Relaxed structures: P4/mmm TiAl(110) on P-62m SrAs(10-10)

6 cells of TiAl(110) on 2 of SrAs(10-10), with [1-10] along [1-210]; the film is strained by +4.1% and +2.5% in the plane and −3.1% along its normal. The learned potential PET-MAD placed the film on the substrate, for up to three pairs of terminations. DFT then relaxed up to 6 Å on each side of the interface, with the rest of the substrate held and the rest of the film rigid, and the same atoms of each slab alone.

The interface (36 Al, 48 As, 48 Sr and 36 Ti atoms), relaxed in r2SCAN+rVV10:
168
Lattice="0 8.2628 0 -12.4844 0 0 0 0 51.84" pbc="T T F"
Sr -9.363 2.33 6.79
Sr -3.121 2.33 6.79
As -11.238 0.028 6.883
As -7.496 0.028 6.877
As -4.996 0.028 6.883
As -1.254 0.028 6.877
Sr -6.241 5.605 7.019
Sr 0.001 5.605 7.019
As -10.617 4.143 9.076
As -8.106 4.144 9.074
As -4.375 4.143 9.076
As -1.864 4.144 9.074
Sr -6.246 1.588 9.231
Sr -0.003 1.588 9.231
Sr -9.364 7.087 9.17
Sr -3.122 7.087 9.17
Sr -6.242 5.413 11.383
Sr 0 5.413 11.383
As -11.208 0 11.548
As -7.519 0 11.548
As -4.966 0 11.548
As -1.277 0 11.548
Sr -9.363 2.665 11.703
Sr -3.121 2.665 11.703
Sr -9.363 6.796 13.778
Sr -3.121 6.796 13.778
As -11.208 4.131 13.933
As -7.519 4.131 13.933
As -4.966 4.131 13.933
As -1.277 4.131 13.933
Sr -6.242 1.282 14.098
Sr 0 1.282 14.098
As -10.609 0 16.318
As -8.118 0 16.318
As -4.367 0 16.318
As -1.875 0 16.318
Sr -9.363 2.934 16.318
Sr -3.121 2.934 16.318
Sr -6.242 5.699 16.318
Sr 0 5.699 16.318
Sr -6.242 1.282 18.539
Sr 0 1.282 18.539
As -11.208 4.131 18.703
As -7.519 4.131 18.703
As -4.966 4.131 18.703
As -1.277 4.131 18.703
Sr -9.363 6.796 18.859
Sr -3.121 6.796 18.859
Sr -9.363 2.665 20.933
Sr -3.121 2.665 20.933
As -11.208 0 21.089
As -7.519 0 21.089
As -4.966 0 21.089
As -1.277 0 21.089
Sr -6.242 5.413 21.254
Sr 0 5.413 21.254
Sr -6.242 1.568 23.474
Sr 0 1.568 23.474
As -10.609 4.131 23.474
As -8.118 4.131 23.474
As -4.367 4.131 23.474
As -1.875 4.131 23.474
Sr -9.363 7.065 23.474
Sr -3.121 7.065 23.474
Sr -6.242 5.413 25.695
Sr 0 5.413 25.695
As -11.208 0 25.859
As -7.519 0 25.859
As -4.966 0 25.859
As -1.277 0 25.859
Sr -9.363 2.665 26.015
Sr -3.121 2.665 26.015
Sr -9.363 6.796 28.089
Sr -3.121 6.796 28.089
As -11.208 4.131 28.245
As -7.519 4.131 28.245
As -4.966 4.131 28.245
As -1.277 4.131 28.245
Sr -6.242 1.282 28.409
Sr 0 1.282 28.409
As -8.141 0.051 30.515
As -4.343 0.051 30.515
Sr -6.242 5.746 30.538
As -10.658 8.253 30.601
As -1.826 8.253 30.601
Sr -9.327 2.93 30.651
Sr -3.156 2.93 30.652
Sr 0 5.595 30.857
Sr -6.242 1.324 32.699
Sr 0.001 1.486 32.801
As -7.477 4.17 32.872
As -5.006 4.17 32.872
Sr -9.199 6.721 32.881
Sr -3.286 6.721 32.882
As -10.594 3.974 33.667
As -1.887 3.976 33.667
Ti -8.368 3.898 35.305
Ti -4.113 3.898 35.305
Ti -12.482 3.984 35.447
Al -6.24 6.178 35.391
Al -10.407 1.837 35.48
Al -2.074 1.837 35.48
Al -10.462 6.016 35.653
Al -2.018 6.016 35.652
Ti -12.482 8.027 35.658
Ti -8.309 8.161 35.695
Ti -4.172 8.161 35.696
Al -6.24 1.86 35.768
Al -6.24 4.004 37.307
Ti -12.482 1.919 37.436
Al -10.402 3.943 37.408
Al -2.079 3.943 37.408
Ti -8.312 5.984 37.409
Ti -4.168 5.984 37.408
Ti -8.385 1.938 37.472
Ti -4.095 1.938 37.472
Ti -12.482 5.976 37.504
Al -10.414 8.097 37.5
Al -6.24 8.068 37.492
Al -2.066 8.097 37.5
Al -6.24 1.907 39.333
Al -6.24 6.015 39.343
Al -10.41 1.899 39.368
Al -2.07 1.899 39.368
Ti -12.482 3.946 39.388
Ti -8.307 3.966 39.368
Ti -4.173 3.966 39.368
Al -10.389 6.013 39.352
Al -2.091 6.014 39.352
Ti -12.482 8.101 39.381
Ti -8.317 8.084 39.364
Ti -4.163 8.084 39.364
Ti -12.481 1.893 41.274
Ti -8.32 1.893 41.274
Ti -4.158 1.893 41.274
Al -10.403 3.96 41.273
Al -6.241 3.96 41.273
Al -2.08 3.96 41.273
Ti -12.481 6.025 41.274
Ti -8.32 6.025 41.274
Ti -4.158 6.025 41.274
Al -10.403 8.092 41.273
Al -6.241 8.092 41.273
Al -2.08 8.092 41.273
Al -10.403 1.895 43.216
Al -6.242 1.895 43.216
Al -2.08 1.895 43.216
Ti -8.323 3.96 43.167
Ti -4.162 3.96 43.167
Ti 0 3.96 43.167
Al -10.403 6.026 43.216
Al -6.242 6.026 43.216
Al -2.08 6.026 43.216
Ti -8.323 8.091 43.167
Ti -4.162 8.091 43.167
Ti 0 8.091 43.167
Ti -8.326 1.891 45.067
Ti -4.164 1.891 45.067
Ti -0.003 1.891 45.067
Al -10.408 3.96 45.093
Al -6.246 3.96 45.093
Al -2.085 3.96 45.093
Ti -8.326 6.022 45.067
Ti -4.164 6.022 45.067
Ti -0.003 6.022 45.067
Al -10.408 8.092 45.093
Al -6.246 8.092 45.093
Al -2.085 8.092 45.093

The strained slab of P4/mmm TiAl(110) alone (36 Al and 36 Ti atoms), relaxed in r2SCAN+rVV10:
72
Lattice="0 8.2628 0 -12.4844 0 0 0 0 23.04" pbc="T T F"
Al -10.4 1.909 6.742
Al -6.239 1.909 6.742
Al -2.077 1.909 6.741
Al -10.4 6.04 6.742
Al -6.239 6.04 6.742
Al -2.077 6.04 6.742
Ti -12.481 3.973 6.767
Ti -8.32 3.973 6.767
Ti -4.158 3.973 6.767
Ti -12.481 8.105 6.767
Ti -8.32 8.106 6.767
Ti -4.158 8.105 6.767
Al -10.4 3.975 8.595
Al -6.238 3.975 8.595
Al -2.077 3.974 8.595
Al -10.4 8.106 8.595
Al -6.238 8.106 8.595
Al -2.077 8.106 8.595
Ti -12.481 1.909 8.659
Ti -8.319 1.909 8.659
Ti -4.157 1.909 8.659
Ti -12.48 6.041 8.659
Ti -8.319 6.041 8.66
Ti -4.157 6.04 8.659
Al -10.4 1.909 10.552
Al -6.238 1.909 10.552
Al -2.077 1.909 10.552
Ti -12.48 3.974 10.562
Ti -8.319 3.974 10.562
Ti -4.157 3.975 10.562
Al -10.399 6.04 10.552
Al -6.238 6.04 10.552
Al -2.077 6.04 10.552
Ti -12.48 8.106 10.562
Ti -8.318 8.106 10.562
Ti -4.157 8.107 10.562
Ti -12.479 1.909 12.466
Ti -8.317 1.909 12.466
Ti -4.156 1.909 12.466
Al -10.4 3.975 12.465
Al -6.239 3.975 12.465
Al -2.077 3.975 12.465
Ti -12.479 6.04 12.466
Ti -8.317 6.04 12.466
Ti -4.156 6.04 12.466
Al -10.4 8.107 12.465
Al -6.239 8.107 12.465
Al -2.077 8.107 12.465
Al -10.401 1.91 14.408
Al -6.239 1.91 14.408
Al -2.078 1.91 14.408
Ti -12.482 3.975 14.359
Ti -8.32 3.975 14.359
Ti -4.159 3.975 14.359
Al -10.401 6.041 14.408
Al -6.239 6.041 14.408
Al -2.078 6.041 14.408
Ti -12.482 8.106 14.359
Ti -8.32 8.106 14.359
Ti -4.159 8.106 14.359
Ti -8.323 1.906 16.259
Ti -4.162 1.906 16.259
Ti 0 1.906 16.259
Al -10.405 3.975 16.285
Al -6.243 3.975 16.285
Al -2.082 3.975 16.285
Ti -8.323 6.037 16.259
Ti -4.162 6.037 16.259
Ti 0 6.037 16.259
Al -10.405 8.107 16.285
Al -6.243 8.107 16.285
Al -2.082 8.107 16.285
